Relaxed structures: Na2La2SbCl5

Hydrostatic pressure was applied to Na2La2SbCl5. The atoms and the lattice relaxed at each pressure.

Na2La2SbCl5 (I4/mmm), unstable to distortion according to a learned potential, relaxed in PBEsol+D3(BJ) (VASP):
{"group": "I4/mmm", "cell": {"a": 5.997, "c": 17.438}, "sites": [["Cl", "2a", 0, 0, 0], ["Cl", "8g", 0, 0.5, 0.1556], ["La", "4c", 0, 0.5, 0], ["Na", "4e", 0, 0, 0.3163], ["Sb", "2b", 0, 0, 0.5]]}

Na2La2SbCl5 (I4/mmm), unstable to distortion according to a learned potential, relaxed in vdW-DF-C09 (SIESTA):
{"group": "I4/mmm", "cell": {"a": 6.071, "c": 17.629}, "sites": [["Cl", "2a", 0, 0, 0], ["Cl", "8g", 0, 0.5, 0.1557], ["La", "4c", 0, 0.5, 0], ["Na", "4e", 0, 0, 0.3129], ["Sb", "2b", 0, 0, 0.5]]}

Na2La2SbCl5 (I4/mmm), at 0.5 GPa, relaxed in r2SCAN+D3(BJ) (VASP):
{"group": "I4/mmm", "cell": {"a": 6.099, "c": 17.69}, "sites": [["Cl", "2a", 0, 0, 0], ["Cl", "8g", 0, 0.5, 0.1548], ["La", "4c", 0, 0.5, 0], ["Na", "4e", 0, 0, 0.3189], ["Sb", "2b", 0, 0, 0.5]]}

Na2La2SbCl5 (I4/mmm), at 0.5 GPa, relaxed in rev-vdW-DF2 (Quantum ESPRESSO):
{"group": "I4/mmm", "cell": {"a": 6.1, "c": 17.78}, "sites": [["Cl", "2a", 0, 0, 0], ["Cl", "8g", 0, 0.5, 0.1546], ["La", "4c", 0, 0.5, 0], ["Na", "4e", 0, 0, 0.3182], ["Sb", "2b", 0, 0, 0.5]]}

Na2La2SbCl5 (I4/mmm), at 0.5 GPa, relaxed in PBEsol+D3(BJ) (VASP):
{"group": "I4/mmm", "cell": {"a": 5.962, "c": 17.279}, "sites": [["Cl", "2a", 0, 0, 0], ["Cl", "8g", 0, 0.5, 0.1567], ["La", "4c", 0, 0.5, 0], ["Na", "4e", 0, 0, 0.3137], ["Sb", "2b", 0, 0, 0.5]]}

Na2La2SbCl5 (I4/mmm), at 0.5 GPa, relaxed in vdW-DF-C09 (SIESTA):
{"group": "I4/mmm", "cell": {"a": 6.036, "c": 17.473}, "sites": [["Cl", "2a", 0, 0, 0], ["Cl", "8g", 0, 0.5, 0.1568], ["La", "4c", 0, 0.5, 0], ["Na", "4e", 0, 0, 0.3105], ["Sb", "2b", 0, 0, 0.5]]}

Na2La2SbCl5 (I4/mmm), at 1 GPa, relaxed in r2SCAN+D3(BJ) (VASP):
{"group": "I4/mmm", "cell": {"a": 6.065, "c": 17.548}, "sites": [["Cl", "2a", 0, 0, 0], ["Cl", "8g", 0, 0.5, 0.1558], ["La", "4c", 0, 0.5, 0], ["Na", "4e", 0, 0, 0.3177], ["Sb", "2b", 0, 0, 0.5]]}

Na2La2SbCl5 (I4/mmm), at 1 GPa, relaxed in rev-vdW-DF2 (Quantum ESPRESSO):
{"group": "I4/mmm", "cell": {"a": 6.052, "c": 17.603}, "sites": [["Cl", "2a", 0, 0, 0], ["Cl", "8g", 0, 0.5, 0.1559], ["La", "4c", 0, 0.5, 0], ["Na", "4e", 0, 0, 0.315], ["Sb", "2b", 0, 0, 0.5]]}

Na2La2SbCl5 (I4/mmm), at 1 GPa, relaxed in PBEsol+D3(BJ) (VASP):
{"group": "I4/mmm", "cell": {"a": 5.93, "c": 17.155}, "sites": [["Cl", "2a", 0, 0, 0], ["Cl", "8g", 0, 0.5, 0.1575], ["La", "4c", 0, 0.5, 0], ["Na", "4e", 0, 0, 0.3116], ["Sb", "2b", 0, 0, 0.5]]}

Na2La2SbCl5 (I4/mmm), at 1 GPa, relaxed in vdW-DF-C09 (SIESTA):
{"group": "I4/mmm", "cell": {"a": 6.003, "c": 17.361}, "sites": [["Cl", "2a", 0, 0, 0], ["Cl", "8g", 0, 0.5, 0.1575], ["La", "4c", 0, 0.5, 0], ["Na", "4e", 0, 0, 0.3093], ["Sb", "2b", 0, 0, 0.5]]}

Na2La2SbCl5 (I4/mmm), at 2 GPa, relaxed in r2SCAN+D3(BJ) (VASP):
{"group": "I4/mmm", "cell": {"a": 5.989, "c": 17.283}, "sites": [["Cl", "2a", 0, 0, 0], ["Cl", "8g", 0, 0.5, 0.1577], ["La", "4c", 0, 0.5, 0], ["Na", "4e", 0, 0, 0.3118], ["Sb", "2b", 0, 0, 0.5]]}

Na2La2SbCl5 (I4/mmm), at 2 GPa, relaxed in rev-vdW-DF2 (Quantum ESPRESSO):
{"group": "I4/mmm", "cell": {"a": 5.977, "c": 17.349}, "sites": [["Cl", "2a", 0, 0, 0], ["Cl", "8g", 0, 0.5, 0.1577], ["La", "4c", 0, 0.5, 0], ["Na", "4e", 0, 0, 0.3104], ["Sb", "2b", 0, 0, 0.5]]}

Na2La2SbCl5 (I4/mmm), at 2 GPa, relaxed in PBEsol+D3(BJ) (VASP):
{"group": "I4/mmm", "cell": {"a": 5.872, "c": 16.952}, "sites": [["Cl", "2a", 0, 0, 0], ["Cl", "8g", 0, 0.5, 0.1588], ["La", "4c", 0, 0.5, 0], ["Na", "4e", 0, 0, 0.3079], ["Sb", "2b", 0, 0, 0.5]]}

Na2La2SbCl5 (I4/mmm), at 2 GPa, relaxed in vdW-DF-C09 (SIESTA):
{"group": "I4/mmm", "cell": {"a": 5.947, "c": 17.157}, "sites": [["Cl", "2a", 0, 0, 0], ["Cl", "8g", 0, 0.5, 0.1588], ["La", "4c", 0, 0.5, 0], ["Na", "4e", 0, 0, 0.3051], ["Sb", "2b", 0, 0, 0.5]]}
